Relaxed crystal structures

Zr3ZnS (Cmcm), relaxed in r2SCAN:
{"group": "Cmcm", "cell": {"a": 3.593, "b": 11.643, "c": 9.429}, "sites": [["Zr", "4c", 0, 0.0637, 0.25], ["Zr", "8f", 0, 0.3559, 0.0638], ["Zn", "4c", 0, 0.7444, 0.25], ["S", "4a", 0, 0, 0]]}

BaPr2ZnS5 (I4/mcm), relaxed in r2SCAN:
{"group": "I4/mcm", "cell": {"a": 7.941, "c": 13.653}, "sites": [["Ba", "4a", 0, 0, 0.25], ["Pr", "8h", 0.1622, 0.6622, 0], ["Zn", "4b", 0, 0.5, 0.25], ["S", "4c", 0, 0, 0], ["S", "16l", 0.149, 0.649, 0.3646]]}

Y2ZnS4 (Fd-3m), relaxed in r2SCAN:
{"group": "Fd-3m", "origin": 2, "cell": {"a": 10.973}, "sites": [["Y", "16c", 0, 0, 0], ["Zn", "8b", 0.375, 0.375, 0.375], ["S", "32e", 0.2488, 0.2488, 0.2488]]}

ZnCo2S4 (Fd-3m), relaxed in r2SCAN:
{"group": "Fd-3m", "origin": 2, "cell": {"a": 9.586}, "sites": [["Zn", "8a", 0.125, 0.125, 0.125], ["Co", "16d", 0.5, 0.5, 0.5], ["S", "32e", 0.2647, 0.2647, 0.2647]]}

Cu6Zn3As4S12 (P1), relaxed in r2SCAN:
{"group": "P1", "cell": {"a": 8.299, "b": 8.348, "c": 8.377, "alpha": 107.46, "beta": 107.5, "gamma": 107.16}, "sites": [["Cu", "1a", 0, 0, 0], ["Cu", "1a", 0.0606, 0.2249, 0.6997], ["Cu", "1a", 0.2094, 0.6872, 0.0853], ["Cu", "1a", 0.4621, 0.3827, 0.1743], ["Cu", "1a", 0.5934, 0.8354, 0.5433], ["Cu", "1a", 0.7566, 0.3194, 0.9481], ["Zn", "1a", 0.3696, 0.143, 0.4816], ["Zn", "1a", 0.5283, 0.6239, 0.8555], ["Zn", "1a", 0.6988, 0.091, 0.2427], ["As", "1a", 0.1386, 0.4849, 0.3966], ["As", "1a", 0.2725, 0.9097, 0.7606], ["As", "1a", 0.8616, 0.5464, 0.6313], ["As", "1a", 0.9198, 0.7654, 0.337], ["S", "1a", 0.112, 0.901, 0.2206], ["S", "1a", 0.2181, 0.144, 0.9173], ["S", "1a", 0.2719, 0.3679, 0.6026], ["S", "1a", 0.3479, 0.5848, 0.29], ["S", "1a", 0.4266, 0.8398, 0.9967], ["S", "1a", 0.5187, 0.0577, 0.7049], ["S", "1a", 0.5897, 0.2908, 0.3904], ["S", "1a", 0.6632, 0.5331, 0.0783], ["S", "1a", 0.7467, 0.7475, 0.7575], ["S", "1a", 0.8085, 0.9749, 0.45], ["S", "1a", 0.9128, 0.218, 0.1417], ["S", "1a", 0.9605, 0.4345, 0.8361]]}
